Relaxed structures from a DFT study of one NH3 molecule in amorphous SiOCN with 11% H (modelled as Si40O40N18C10H14)

They can include metastable forms, forms that only their symmetry keeps from distorting, and reference structures, such as a clean host or a free molecule. Many lattices were held, and may come from another functional. Learned potentials proposed many of the starting structures, and made any amorphous part.

A cell of the film with one added NH3 (10 C, 17 H, 19 N, 40 O and 40 Si atoms), relaxed in r2SCAN+rVV10:
126
Lattice="11.5978 0.2171 0.1081 0.2184 11.4868 0.0479 0.108 0.0469 11.7764" pbc="T T T"
O 9.184 3.114 0.166
Si 2.901 4.309 0.203
Si 4.719 10.098 0.181
N 6.429 10.695 0.198
Si 7.218 6.778 0.278
O 1.528 5.18 0.418
Si 4.41 7.018 0.393
O 4.796 1.985 0.702
N 8.341 5.592 0.803
O 11.514 2.415 0.975
Si 6.11 2.842 1.094
O 5.873 6.962 1.194
O 3.075 7.22 1.239
O 7.167 1.622 1.404
Si 7.135 11.499 1.625
O 3.241 3.818 1.717
Si 0.557 5.635 1.661
O 4.078 9.819 1.655
O 11.742 7.435 1.81
N 10.867 4.743 2.063
O 8.635 10.955 2.104
Si 9.195 5.168 2.219
O 5.831 3.89 2.33
Si 11.395 3.133 2.471
O 8.416 3.857 2.818
Si 2.804 6.94 2.802
O 10.858 9.523 2.895
O 6.149 11.308 2.914
Si 0.392 8.16 3.047
O 1.264 2.859 3.086
Si 2.452 3.991 3.114
C 1.627 5.581 3.136
O 8.188 8.668 3.096
Si 3.543 9.585 3.201
Si 9.275 9.898 3.158
O 9.267 6.382 3.285
O 4.273 6.499 3.317
N 2.128 8.498 3.255
O 4.643 2.015 3.363
H 2.501 0.45 3.465
O 10.391 2.509 3.6
H 5.889 9.279 3.555
Si 5.105 3.514 3.748
Si 4.868 0.529 3.903
C 3.403 11.23 3.998
Si 8.917 3.041 4.143
Si 8.255 7.353 4.071
C 5.053 8.914 4.158
N 3.617 4.13 4.364
Si 5.268 7.132 4.439
H 8.024 0.718 4.506
N 6.865 6.424 4.471
O 11.666 7.499 4.55
Si 0.806 5.827 4.738
O 9.395 10.393 4.725
H 3.09 11.111 5.043
C 8.159 1.636 5.074
N 6.177 3.647 5.078
H 5.122 9.441 5.12
N 8.776 4.325 5.335
O 5.55 0.805 5.367
O 11.417 4.853 5.38
O 8.868 7.975 5.429
Si 7.196 5.013 5.547
H 8.953 1.404 5.801
Si 6.515 2.065 5.831
Si 3.534 5.165 5.766
O 2.01 5.766 5.863
N 4.558 6.555 5.895
Si 9.411 9.394 6.019
Si 10.092 4.681 6.318
H 0.227 8.553 6.34
O 9.795 6.121 6.927
O 4.041 4.252 7.025
O 6.519 8.19 6.956
C 10.907 8.902 7.023
O 8.348 9.988 7.124
Si 5.562 6.891 7.234
H 1.014 2.574 7.385
C 6.735 5.431 7.386
N 6.136 2.404 7.476
O 10.168 3.517 7.485
Si 5.519 4.027 7.731
H 2.495 3.146 7.765
H 11.088 9.645 7.813
Si 10.34 7.321 7.88
Si 7.563 8.874 8.027
N 1.537 3.069 8.108
H 1.169 4.024 8.102
O 4.754 7.37 8.586
N 11.49 6.414 8.837
C 8.771 7.694 8.815
Si 7.833 6.034 8.944
Si 6.662 1.711 8.98
Si 9.52 3.261 8.99
H 0.766 6.661 8.98
O 8.092 2.502 9.128
O 7.156 0.209 9.244
O 5.143 4.206 9.285
H 11.635 2.389 9.394
N 6.613 9.313 9.408
C 9.055 4.894 9.763
H 9.784 10.683 9.799
O 5.357 1.771 9.943
N 10.736 2.377 9.893
Si 5.613 7.985 9.864
H 2.485 3.003 10.088
Si 10.624 5.811 10.22
C 6.616 6.436 10.35
Si 7.391 10.513 10.425
Si 5.617 4.926 10.642
Si 9.228 8.307 10.578
C 9.256 10.154 10.596
N 2.989 2.921 10.98
Si 4.195 1.649 11.082
O 11.342 4.641 11.088
O 10.385 7.223 11.055
H 2.952 11.265 11.078
N 4.691 8.525 11.195
N 3.945 11.454 11.202
Si 10.847 3.1 11.449
Si 8.32 4.352 11.417
N 6.682 3.841 11.504
N 4.236 5.48 11.477
H 9.628 10.514 11.564
O 8.12 8.211 11.809

A cell of the film with one added NH3 (10 C, 17 H, 19 N, 40 O and 40 Si atoms), relaxed in r2SCAN+rVV10:
126
Lattice="11.5978 0.2171 0.1081 0.2184 11.4868 0.0479 0.108 0.0469 11.7764" pbc="T T T"
O 9.188 3.055 0.111
Si 2.877 4.226 0.147
Si 4.696 10.013 0.148
Si 7.2 6.714 0.243
N 6.401 10.622 0.157
O 1.509 5.103 0.396
Si 4.399 6.935 0.375
O 4.802 1.871 0.683
N 8.326 5.529 0.764
O 11.52 2.37 0.919
Si 6.101 2.756 1.066
O 5.864 6.898 1.172
O 3.052 7.143 1.202
O 7.167 1.543 1.375
Si 0.537 5.559 1.631
O 4.057 9.738 1.622
Si 7.115 11.421 1.583
O 3.204 3.717 1.667
O 11.718 7.359 1.778
N 10.843 4.671 2.026
O 8.616 10.865 2.038
Si 9.174 5.099 2.183
O 5.806 3.81 2.293
Si 11.374 3.062 2.428
O 8.389 3.787 2.771
Si 2.78 6.861 2.764
O 10.831 9.441 2.87
O 6.137 11.224 2.877
Si 0.369 8.082 3.018
O 8.159 8.581 3.037
O 1.234 2.782 3.056
Si 2.428 3.907 3.068
C 1.607 5.502 3.103
Si 9.243 9.815 3.103
N 2.105 8.419 3.22
Si 3.52 9.505 3.168
O 4.631 1.929 3.328
O 9.244 6.306 3.258
O 4.25 6.417 3.272
H 2.487 0.373 3.428
O 10.359 2.427 3.538
H 5.864 9.194 3.525
Si 5.081 3.43 3.71
Si 4.853 0.443 3.867
Si 8.219 7.277 4.026
C 3.385 11.15 3.963
Si 8.89 2.963 4.093
C 5.026 8.83 4.126
N 3.593 4.043 4.32
H 7.992 0.644 4.449
N 6.835 6.341 4.428
Si 5.236 7.046 4.401
O 11.649 7.421 4.521
Si 0.786 5.745 4.704
O 9.331 10.332 4.664
C 8.133 1.559 5.021
N 6.149 3.567 5.041
H 3.072 11.037 5.008
H 5.093 9.355 5.089
O 5.532 0.72 5.333
N 8.748 4.241 5.292
O 11.384 4.781 5.331
O 8.809 7.919 5.385
Si 7.17 4.933 5.505
H 8.933 1.322 5.74
Si 3.506 5.063 5.732
Si 6.495 1.983 5.789
O 1.982 5.664 5.836
N 4.521 6.464 5.853
Si 9.337 9.348 5.964
Si 10.064 4.611 6.27
H 11.745 8.723 6.391
O 9.742 6.055 6.864
O 6.453 8.125 6.906
O 4.014 4.158 6.995
C 10.828 8.863 6.965
O 8.267 9.934 7.067
Si 5.524 6.809 7.189
C 6.704 5.356 7.342
N 6.127 2.327 7.437
O 10.154 3.461 7.445
Si 5.497 3.941 7.688
Si 10.245 7.282 7.805
H 11.011 9.598 7.76
Si 7.49 8.819 7.975
H 1.7 5.116 8.491
O 4.726 7.273 8.555
N 11.398 6.435 8.783
C 8.697 7.639 8.757
Si 6.653 1.638 8.938
Si 9.5 3.208 8.941
H 3.284 5.274 8.893
Si 7.79 5.966 8.899
H 0.6 6.785 8.95
O 8.087 2.424 9.088
O 7.352 11.618 9.238
H 11.592 2.227 9.317
O 5.153 4.131 9.252
N 2.356 5.117 9.269
N 6.551 9.251 9.366
C 9.021 4.833 9.716
H 9.735 10.623 9.738
N 10.73 2.337 9.847
H 2.145 5.925 9.849
Si 5.582 7.903 9.833
O 5.355 1.694 9.911
H 2.728 3.109 9.993
Si 10.574 5.774 10.165
C 6.592 6.361 10.321
Si 7.35 10.444 10.379
Si 9.179 8.251 10.52
C 9.216 10.092 10.54
Si 5.611 4.843 10.624
N 3.009 2.826 10.936
O 11.312 4.618 11.036
O 10.335 7.177 11.012
H 2.935 11.194 11.046
Si 4.201 1.556 11.056
N 4.664 8.439 11.167
N 3.931 11.368 11.164
Si 10.854 3.069 11.402
Si 8.307 4.285 11.38
N 6.675 3.756 11.476
N 4.241 5.395 11.473
H 9.59 10.45 11.506
O 8.081 8.155 11.758

A cell of the film with one added NH3 (10 C, 17 H, 19 N, 40 O and 40 Si atoms), relaxed in r2SCAN+rVV10:
126
Lattice="11.5815 -0.0167 -0.0418 -0.0167 11.3919 0.1708 -0.0417 0.1703 11.4235" pbc="T T T"
Si 0.804 3.089 0.284
Si 3.906 7.585 0.293
Si 6.076 5.616 0.45
O 5.458 7.105 0.478
Si 4.025 10.452 0.679
N 6.78 2.43 0.752
O 5.394 11.367 0.778
Si 5.295 1.584 0.97
N 2.009 2.12 1.049
Si 11.06 5.588 0.996
O 0.936 6.285 1.021
N 11.381 3.902 1.341
N 3.007 4.678 1.7
N 3.074 7.492 1.794
Si 7.24 3.545 2.045
O 8.842 3.643 1.957
N 6.413 5.07 2.026
Si 2.097 6.105 2.19
Si 2.88 2.991 2.297
N 10.309 6.423 2.282
H 9.289 6.456 2.298
N 3.692 10.149 2.324
H 6.172 8.227 2.442
H 11.293 1.186 2.644
Si 10.311 3.286 2.558
C 4.415 1.801 2.74
Si 3.787 8.507 2.941
N 10.56 1.691 3.149
C 5.504 7.847 3.228
Si 3.641 0.103 3.27
Si 5.992 6.011 3.43
O 6.935 2.973 3.519
O 1.965 3.181 3.631
O 10.461 4.29 3.819
Si 10.95 5.849 3.778
O 2.145 0.401 3.908
C 1.3 5.966 3.929
O 4.888 5.014 4.148
H 5.906 8.297 4.146
Si 5.74 2.177 4.264
H 7.901 7.199 4.343
N 2.831 8.48 4.331
O 6.433 0.739 4.585
H 8.112 5.454 4.592
C 7.385 6.271 4.605
Si 10.229 0.967 4.68
Si 1.718 4.301 4.804
O 4.3 10.763 4.773
O 8.96 11.321 4.885
O 10.192 6.498 5.041
Si 1.794 7.367 5.093
O -0.009 0.257 5.307
Si 1.594 0.168 5.434
H 11.067 3.527 5.514
Si 3.47 9.561 5.479
O 3.054 4.3 5.731
Si 4.632 4.551 5.699
O 0.467 8.099 5.694
Si 7.512 11.372 5.68
O 9.717 2.03 5.792
N 5.464 2.974 5.854
N 7.214 9.717 5.928
C 0.444 3.765 5.989
H 6.227 9.46 6.01
O 2.135 10.137 6.186
Si 10.729 7.387 6.295
H 0.872 2.818 6.353
Si 6.803 6.257 6.361
O 4.558 8.751 6.355
O 2.619 6.978 6.463
O 2.251 1.116 6.593
N 5.102 5.989 6.619
O 9.646 8.539 6.654
O 7.403 4.832 6.821
Si 4.092 7.32 7.08
Si 8.123 8.863 7.101
C 7.485 0.883 7.2
Si 9.195 1.767 7.315
O 7.293 7.478 7.316
Si 5.968 2.1 7.383
Si 0.259 4.623 7.592
C 11.004 6.258 7.717
O 4.61 1.307 7.817
O 8.994 3.23 7.906
Si 3.053 0.855 8.026
O 1.802 4.893 8.058
H 9.998 6.111 8.12
O 10.426 1.156 8.228
Si 7.778 4.209 8.239
H -0.007 6.784 8.549
O 8.232 9.759 8.473
O 11.478 3.43 8.654
N 4.126 7.966 8.661
O 3.217 10.674 8.696
O 3.881 3.873 8.818
Si 7.245 11.037 8.842
C 6.513 3.116 9.037
O 8.461 5.435 9.043
Si 2.266 3.728 9.069
O 5.769 10.324 9.068
Si 0.081 1.821 9.241
C 2.023 1.867 9.208
H 0.123 10.619 9.177
Si 4.315 9.579 9.288
H 3.756 7.312 9.354
Si 4.986 3.537 9.95
N 0.165 11.226 9.998
H 8.99 0.512 10.104
C 7.897 0.561 10.221
H 1.014 10.993 10.525
H 10.942 10.967 10.537
Si 7.513 2.385 10.557
Si 8.784 5.108 10.584
O 8.752 3.473 10.706
N 1.882 4.219 10.688
O 11.408 2.211 10.799
O 3.046 6.64 10.862
Si 2.738 1.677 10.977
N 4.343 2.272 10.993
N 4.894 4.853 11.02
O 10.163 5.806 11.041
N 4.039 9.302 11.017
O 7.532 5.814 11.286
H 7.637 11.381 11.296
Si 3.184 5.085 11.41
O 2.763 11.478 11.461

A cell of the film with one added NH3 (10 C, 17 H, 19 N, 40 O and 40 Si atoms), relaxed in r2SCAN+rVV10:
126
Lattice="11.5815 -0.0167 -0.0418 -0.0167 11.3919 0.1708 -0.0417 0.1703 11.4235" pbc="T T T"
Si 0.807 3.081 0.309
Si 3.903 7.579 0.276
Si 6.073 5.611 0.435
O 5.458 7.1 0.451
N 6.773 2.424 0.742
Si 4.006 10.451 0.655
O 5.381 11.362 0.763
H 0.098 10.975 0.887
Si 5.284 1.577 0.957
Si 11.049 5.573 1.012
O 0.925 6.272 1.026
N 2.003 2.103 1.054
N 11.369 3.886 1.347
N 2.999 4.664 1.71
N 3.078 7.48 1.782
N 11.502 10.819 1.839
O 8.839 3.687 1.935
H 11.101 9.887 1.944
Si 7.24 3.548 2.03
N 6.414 5.077 2.013
Si 2.094 6.098 2.186
Si 2.871 2.973 2.309
H 9.282 6.417 2.325
N 10.303 6.406 2.306
N 3.685 10.145 2.305
H 0.839 10.818 2.326
H 6.177 8.213 2.417
H 10.765 0.918 2.466
Si 10.287 3.254 2.564
C 4.419 1.796 2.734
Si 3.794 8.502 2.919
N 10.445 1.666 3.139
C 5.51 7.844 3.21
Si 3.667 0.094 3.259
Si 5.992 6.008 3.423
O 6.937 2.978 3.506
O 1.961 3.171 3.649
O 10.477 4.252 3.828
Si 10.951 5.817 3.793
O 2.173 0.385 3.897
C 1.301 5.959 3.922
O 4.888 5.008 4.143
H 5.917 8.303 4.122
Si 5.749 2.18 4.26
N 2.839 8.479 4.308
H 7.9 7.187 4.353
O 6.442 0.747 4.591
H 8.104 5.44 4.594
C 7.379 6.259 4.607
Si 10.227 0.938 4.672
Si 1.722 4.307 4.807
O 4.332 10.741 4.751
O 8.954 11.295 4.91
O 10.209 6.455 5.074
Si 1.785 7.381 5.06
O -0.004 0.199 5.251
Si 1.591 0.15 5.412
Si 3.485 9.553 5.459
H 11.054 3.598 5.593
O 0.45 8.147 5.599
O 3.055 4.294 5.739
Si 4.633 4.542 5.696
Si 7.505 11.358 5.685
O 9.81 1.957 5.864
N 5.47 2.97 5.851
N 7.176 9.708 5.92
C 0.447 3.847 6.035
H 6.188 9.463 6.018
O 2.162 10.136 6.174
Si 10.73 7.454 6.255
O 4.558 8.728 6.338
H 0.864 2.906 6.431
Si 6.795 6.245 6.364
O 2.589 6.985 6.442
O 2.22 1.121 6.568
N 5.089 5.983 6.619
O 9.61 8.574 6.57
O 7.392 4.82 6.83
Si 4.068 7.312 7.068
Si 8.1 8.859 7.081
C 7.491 0.854 7.214
O 7.296 7.462 7.314
Si 9.225 1.709 7.358
Si 5.962 2.089 7.389
Si 0.302 4.791 7.595
C 11.084 6.428 7.73
O 4.577 1.325 7.81
O 8.981 3.182 7.895
Si 3.013 0.857 8.001
O 1.844 4.938 8.097
Si 7.792 4.188 8.235
H 10.11 6.275 8.208
O 10.498 1.189 8.344
H 0.125 6.993 8.492
O 8.214 9.731 8.464
N 4.081 7.969 8.645
O 11.369 3.661 8.672
O 3.204 10.691 8.683
O 3.907 3.853 8.809
Si 7.236 11.008 8.849
C 6.521 3.101 9.044
O 8.528 5.399 9.02
Si 2.31 3.756 9.083
O 5.749 10.313 9.055
C 1.956 1.888 9.184
Si 0.04 2.127 9.182
H 3.684 7.328 9.334
Si 4.285 9.582 9.274
Si 4.998 3.517 9.961
H 8.986 0.43 10.154
C 7.891 0.527 10.23
Si 7.523 2.357 10.555
Si 8.795 5.08 10.574
O 8.768 3.443 10.699
N 1.889 4.209 10.698
O 11.415 2.222 10.766
O 3.041 6.623 10.86
Si 2.706 1.661 10.969
N 4.32 2.258 10.978
N 4.887 4.835 11.026
N 4.028 9.296 11.001
O 10.151 5.799 11.06
O 7.512 5.773 11.235
H 7.588 11.362 11.302
Si 3.187 5.075 11.425
O 2.747 11.471 11.438

A cell of the film with one added NH3 (10 C, 17 H, 19 N, 40 O and 40 Si atoms), relaxed in r2SCAN+rVV10:
126
Lattice="11.5815 -0.0167 -0.0418 -0.0167 11.3919 0.1708 -0.0417 0.1703 11.4235" pbc="T T T"
Si 0.802 3.089 0.298
Si 3.911 7.579 0.29
Si 6.081 5.61 0.432
O 5.469 7.102 0.455
N 6.778 2.426 0.749
Si 4.008 10.453 0.667
O 5.385 11.361 0.781
Si 5.284 1.579 0.963
Si 11.045 5.582 1.023
O 0.919 6.285 1.043
N 1.991 2.107 1.053
N 11.363 3.893 1.344
N 2.993 4.662 1.716
N 3.083 7.476 1.796
Si 7.234 3.554 2.038
O 8.833 3.707 1.951
N 6.428 5.095 2.015
Si 2.093 6.097 2.196
H 10.766 1.084 2.307
Si 2.86 2.971 2.312
H 9.272 6.384 2.347
N 10.294 6.403 2.327
N 3.675 10.145 2.314
H 6.161 8.221 2.428
Si 10.282 3.275 2.57
C 4.403 1.796 2.74
Si 3.786 8.507 2.933
H 10.172 10.147 2.86
N 10.449 1.661 3.084
H 0.184 10.585 3.136
C 5.502 7.851 3.227
Si 3.644 0.093 3.266
Si 5.992 6.015 3.432
O 6.918 2.981 3.508
O 1.943 3.166 3.648
N 10.859 10.444 3.555
O 10.49 4.243 3.846
Si 10.951 5.808 3.809
O 2.147 0.371 3.917
C 1.295 5.956 3.935
O 4.897 5.003 4.148
H 5.913 8.313 4.136
H 10.978 9.665 4.211
Si 5.738 2.178 4.27
N 2.816 8.49 4.318
H 7.889 7.206 4.375
Si 10.283 0.7 4.548
O 6.426 0.743 4.59
H 8.097 5.461 4.628
C 7.369 6.277 4.628
Si 1.706 4.292 4.815
O 4.315 10.743 4.758
O 8.897 11.19 4.913
O 10.206 6.433 5.095
Si 1.769 7.385 5.065
Si 1.648 0.195 5.478
O 0.065 0.32 5.465
Si 3.471 9.558 5.473
H 11.056 3.507 5.617
O 0.412 8.165 5.57
O 9.774 1.833 5.708
O 3.049 4.297 5.731
Si 4.628 4.54 5.701
Si 7.472 11.342 5.7
N 5.462 2.965 5.865
N 7.121 9.697 5.959
C 0.439 3.816 6.051
H 6.138 9.451 6.092
O 2.167 10.148 6.214
Si 10.716 7.444 6.268
O 4.535 8.722 6.347
Si 6.767 6.262 6.383
H 0.897 2.9 6.464
O 2.55 7.004 6.463
O 9.581 8.558 6.548
O 2.38 1.159 6.565
N 5.059 5.992 6.619
O 7.351 4.838 6.846
Si 4.041 7.313 7.082
Si 8.079 8.857 7.095
C 7.497 0.851 7.211
Si 9.258 1.698 7.233
Si 5.996 2.091 7.402
O 7.28 7.461 7.35
Si 0.301 4.784 7.601
O 9.002 3.19 7.737
C 11.135 6.452 7.743
O 4.637 1.329 7.892
Si 3.071 0.87 8.036
O 1.852 4.918 8.085
Si 7.836 4.172 8.206
O 10.511 1.219 8.284
H 10.2 6.341 8.303
H 0.252 7.016 8.432
O 8.238 9.735 8.469
O 11.358 3.681 8.694
N 4.074 7.97 8.658
O 3.234 10.699 8.705
O 3.925 3.857 8.814
Si 7.253 11.012 8.85
C 6.56 3.109 9.049
O 8.603 5.36 8.999
Si 2.327 3.753 9.085
O 5.775 10.292 9.068
C 1.963 1.892 9.186
Si 0.035 2.133 9.166
Si 4.304 9.58 9.29
H 3.685 7.328 9.353
Si 5.02 3.519 9.963
H 9.003 0.439 10.14
C 7.908 0.525 10.235
Si 7.538 2.353 10.56
Si 8.81 5.064 10.564
O 8.794 3.427 10.704
N 1.893 4.215 10.697
O 11.414 2.223 10.756
O 3.047 6.625 10.875
Si 2.706 1.662 10.973
N 4.324 2.262 10.982
N 4.889 4.832 11.036
N 4.038 9.295 11.017
O 10.142 5.814 11.077
O 7.503 5.746 11.193
H 7.613 11.35 11.303
Si 3.191 5.073 11.432
O 2.755 11.475 11.447

A cell of the film with one added NH3 (10 C, 17 H, 19 N, 40 O and 40 Si atoms), relaxed in r2SCAN+rVV10:
126
Lattice="11.5815 -0.0167 -0.0418 -0.0167 11.3919 0.1708 -0.0417 0.1703 11.4235" pbc="T T T"
Si 0.785 3.101 0.3
Si 3.894 7.566 0.273
Si 6.069 5.593 0.43
O 5.448 7.082 0.456
N 6.743 2.403 0.733
Si 3.986 10.435 0.656
O 5.362 11.348 0.756
Si 5.254 1.561 0.952
Si 11.026 5.589 1.013
O 0.919 6.268 0.99
N 1.959 2.101 1.056
N 11.357 3.904 1.357
N 2.979 4.656 1.702
H 8.247 9.154 1.74
N 3.066 7.467 1.776
Si 7.225 3.506 2.032
O 8.828 3.517 1.968
N 6.42 5.043 2
H 9.728 9.776 2.009
Si 2.067 6.094 2.175
H 9.836 7.31 2.229
Si 2.848 2.97 2.302
N 10.242 6.355 2.306
N 3.68 10.124 2.305
H 6.169 8.181 2.398
N 9.062 9.082 2.35
Si 10.304 3.251 2.573
C 4.382 1.779 2.728
H 11.458 1.255 2.768
Si 3.791 8.48 2.915
N 10.612 1.664 3.177
C 5.509 7.816 3.198
Si 3.625 0.074 3.252
H 8.764 9.414 3.27
Si 6 5.978 3.409
O 6.894 2.954 3.509
O 1.933 3.163 3.641
O 10.457 4.266 3.822
Si 10.906 5.833 3.781
O 2.131 0.365 3.902
C 1.283 5.955 3.919
O 4.885 4.989 4.131
H 5.923 8.275 4.107
Si 5.706 2.162 4.26
H 7.917 7.134 4.312
N 2.846 8.457 4.309
O 6.405 0.73 4.591
H 8.095 5.398 4.576
C 7.38 6.225 4.595
Si 10.247 0.912 4.686
O 4.304 10.74 4.747
Si 1.702 4.309 4.796
O 8.923 11.332 4.844
O 10.191 6.482 5.07
Si 1.783 7.365 5.057
O 11.561 0.113 5.231
Si 1.582 0.109 5.426
Si 3.488 9.534 5.457
H 11.04 3.593 5.578
O 0.455 8.145 5.599
O 3.041 4.29 5.723
Si 4.62 4.536 5.684
Si 7.488 11.362 5.672
O 9.812 1.925 5.874
N 5.442 2.955 5.851
N 7.196 9.7 5.886
C 0.431 3.838 6.023
H 6.209 9.444 5.97
O 2.168 10.106 6.186
Si 6.795 6.228 6.346
Si 10.734 7.46 6.255
O 4.571 8.72 6.333
H 0.849 2.899 6.42
O 2.588 6.979 6.445
O 2.193 1.095 6.578
N 5.086 5.974 6.605
O 9.623 8.593 6.573
O 7.376 4.8 6.825
Si 4.071 7.303 7.062
Si 8.103 8.851 7.067
C 7.475 0.842 7.205
O 7.304 7.451 7.288
Si 9.209 1.693 7.365
Si 5.937 2.079 7.386
Si 0.288 4.781 7.583
C 11.078 6.422 7.724
O 4.555 1.311 7.811
O 8.959 3.164 7.895
Si 2.992 0.841 8.01
O 1.83 4.919 8.085
Si 7.774 4.175 8.233
H 10.102 6.27 8.198
O 10.476 1.175 8.355
H 0.12 6.978 8.492
O 8.194 9.721 8.453
N 4.081 7.959 8.64
O 11.349 3.65 8.654
O 3.188 10.678 8.694
O 3.889 3.836 8.806
Si 7.221 10.998 8.842
C 6.5 3.087 9.041
O 8.521 5.387 9.006
Si 2.291 3.743 9.08
O 5.735 10.307 9.052
C 1.929 1.875 9.19
Si 0.017 2.122 9.185
H 3.678 7.318 9.326
Si 4.274 9.571 9.274
Si 4.976 3.501 9.963
H 8.972 0.411 10.162
C 7.877 0.518 10.224
Si 7.504 2.351 10.554
Si 8.783 5.086 10.564
O 8.738 3.448 10.705
N 1.873 4.208 10.691
O 11.382 2.25 10.765
O 3.038 6.615 10.847
Si 2.669 1.645 10.976
N 4.283 2.248 10.982
N 4.874 4.822 11.023
O 10.149 5.795 11.042
N 4.02 9.283 11
O 7.497 5.784 11.209
H 7.552 11.36 11.293
Si 3.174 5.07 11.42
O 2.724 11.458 11.451

A cell of the film with one added NH3 (10 C, 17 H, 19 N, 40 O and 40 Si atoms), relaxed in r2SCAN+rVV10:
126
Lattice="11.5815 -0.0167 -0.0418 -0.0167 11.3919 0.1708 -0.0417 0.1703 11.4235" pbc="T T T"
Si 3.904 7.564 0.194
Si 0.79 3.11 0.268
O 5.463 7.09 0.346
Si 6.065 5.596 0.365
Si 3.945 10.442 0.603
N 6.732 2.405 0.682
O 5.328 11.347 0.71
Si 5.237 1.557 0.909
Si 11.04 5.6 0.936
N 1.958 2.101 1.009
O 0.922 6.281 0.952
N 11.357 3.921 1.307
N 2.981 4.649 1.651
N 3.088 7.449 1.7
O 8.802 3.636 1.886
N 6.388 5.064 1.948
Si 7.198 3.528 1.97
Si 2.085 6.092 2.12
N 10.291 6.437 2.218
H 9.272 6.488 2.234
N 3.604 10.127 2.235
Si 2.846 2.958 2.26
H 6.176 8.187 2.271
Si 10.268 3.296 2.505
H 11.331 1.259 2.612
C 4.363 1.769 2.693
Si 3.792 8.49 2.822
N 10.536 1.71 3.075
C 5.522 7.848 3.087
Si 5.973 6.012 3.349
O 6.884 2.963 3.445
Si 3.579 11.432 3.424
O 1.918 3.162 3.584
Si 10.932 5.851 3.708
O 10.407 4.304 3.77
C 1.281 5.96 3.86
O 2.201 0.264 4.05
H 5.952 8.327 3.977
O 4.867 5.032 4.094
Si 5.688 2.169 4.198
N 2.897 8.408 4.242
H 7.881 7.19 4.281
H 8.085 5.442 4.512
C 7.36 6.262 4.532
O 6.387 0.753 4.554
Si 10.24 0.883 4.56
O 4.46 10.625 4.593
Si 1.698 4.298 4.742
O 8.876 11.371 4.735
O 10.183 6.516 4.973
Si 1.813 7.365 5.008
O 11.533 11.41 5.074
Si 3.637 9.469 5.35
H 11.031 3.59 5.502
Si 4.616 4.537 5.641
O 0.482 8.14 5.578
Si 7.48 11.367 5.598
O 3.035 4.292 5.669
N 5.437 2.964 5.793
N 7.221 9.706 5.836
Si 1.467 11.304 5.756
O 9.919 1.823 5.855
H 6.247 9.404 5.887
C 0.418 3.831 5.961
Si 10.734 7.441 6.182
O 4.696 8.613 6.221
O 2.402 10.009 6.187
H 0.836 2.883 6.341
Si 6.796 6.234 6.293
O 2.612 6.957 6.389
O 9.662 8.61 6.532
O 2.176 1.064 6.557
N 5.101 5.939 6.597
O 7.405 4.812 6.747
Si 4.093 7.282 7.009
Si 8.121 8.86 7.009
H 11.356 9.835 6.984
C 7.474 0.846 7.141
O 7.342 7.45 7.226
Si 9.201 1.691 7.3
Si 5.934 2.084 7.322
N 0.404 10.562 7.395
Si 0.271 4.768 7.521
C 11.044 6.399 7.648
O 4.554 1.323 7.766
O 8.96 3.18 7.775
H 11.395 11.205 7.865
Si 2.988 0.867 7.968
O 1.808 4.918 8.034
H 1.046 10.109 8.048
H 10.057 6.236 8.096
Si 7.771 4.173 8.159
O 10.429 1.202 8.376
H 0.062 6.954 8.438
O 8.222 9.736 8.392
O 11.316 3.667 8.611
N 4.044 7.989 8.566
O 3.178 10.712 8.694
O 3.877 3.841 8.755
Si 7.221 11 8.776
C 6.498 3.09 8.975
Si 2.282 3.754 9.037
O 8.509 5.374 8.956
O 5.738 10.293 8.964
C 1.91 1.895 9.15
Si -0.001 2.159 9.169
H 3.574 7.373 9.235
Si 4.272 9.587 9.223
Si 4.971 3.499 9.904
H 8.938 0.39 10.149
C 7.844 0.506 10.174
Si 7.489 2.338 10.498
Si 8.784 5.054 10.507
O 8.743 3.416 10.633
N 1.864 4.221 10.647
O 11.37 2.271 10.741
O 3.038 6.61 10.777
Si 2.659 1.652 10.926
N 4.276 2.252 10.929
N 4.009 9.291 10.941
N 4.875 4.818 10.966
O 10.144 5.779 10.981
O 7.511 5.747 11.182
H 7.489 11.344 11.23
Si 3.178 5.069 11.367
O 2.695 11.463 11.375
